Relaxed structures from a DFT study of a free-standing (010) film of 6 cation layers cut from monoclinic (P21/c) ZrO2; 1×2 cell, bare

They can include metastable forms, forms that only their symmetry keeps from distorting, and reference structures, such as a clean host or a free molecule. Many lattices were held, and may come from another functional. Learned potentials proposed many of the starting structures, and made any amorphous part.

A film (48 O and 24 Zr atoms), relaxed in r2SCAN+rVV10:
72
Lattice="5.1297 0 0 1.68 10.4484 0 0 0 28.9" pbc="T T F"
O 5.543 2.578 7.026
O 3.393 5.213 7.021
O 6.383 7.802 7.026
O 4.233 10.437 7.021
Zr 1.492 1.29 8.074
Zr 4.465 3.89 8.069
Zr 2.332 6.514 8.074
Zr 5.305 9.114 8.069
O 2.974 2.579 8.895
O 5.966 5.213 8.856
O 3.814 7.803 8.895
O 6.806 10.437 8.856
O 3.444 5.17 9.627
O 4.284 10.394 9.627
O 5.533 2.678 9.666
O 6.373 7.902 9.666
Zr 4.035 1.228 10.47
Zr 1.875 3.936 10.493
Zr 4.875 6.452 10.47
Zr 2.715 9.16 10.493
O 0.587 0.559 11.4
O 1.427 5.783 11.4
O 3.187 2.718 11.625
O 4.027 7.942 11.625
O 3.145 0.197 12.137
O 3.985 5.422 12.137
O 0.841 3.342 12.196
O 1.681 8.567 12.196
Zr 1.697 1.545 12.934
Zr 2.537 6.769 12.934
Zr 4.341 3.798 13.368
Zr 5.181 9.023 13.368
O 5.077 1.799 13.999
O 5.917 7.023 13.999
O 2.721 2.772 14.359
O 3.561 7.997 14.359
O 2.301 0.16 14.541
O 3.141 5.385 14.541
O 5.497 4.411 14.901
O 6.337 9.635 14.901
Zr 3.921 1.187 15.532
Zr 4.761 6.411 15.532
Zr 2.117 4.158 15.966
Zr 2.957 9.382 15.966
O 0.422 0.731 16.704
O 1.262 5.955 16.704
O 3.565 2.81 16.763
O 4.405 8.034 16.763
O 2.767 0.107 17.275
O 3.607 5.331 17.275
O 1.007 3.172 17.5
O 1.847 8.396 17.5
Zr 1.455 1.325 18.406
Zr 4.455 3.841 18.43
Zr 2.295 6.549 18.406
Zr 5.295 9.065 18.43
O 5.113 0.067 19.234
O 5.953 5.292 19.234
O 3.024 2.559 19.272
O 3.864 7.783 19.272
O 5.546 2.602 20.044
O 3.395 5.192 20.005
O 6.386 7.826 20.044
O 4.235 10.417 20.005
Zr 4.045 1.28 20.831
Zr 1.912 3.904 20.826
Zr 4.885 6.504 20.831
Zr 2.752 9.128 20.826
O 2.974 2.604 21.879
O 5.964 5.193 21.874
O 3.814 7.828 21.879
O 6.804 10.417 21.874
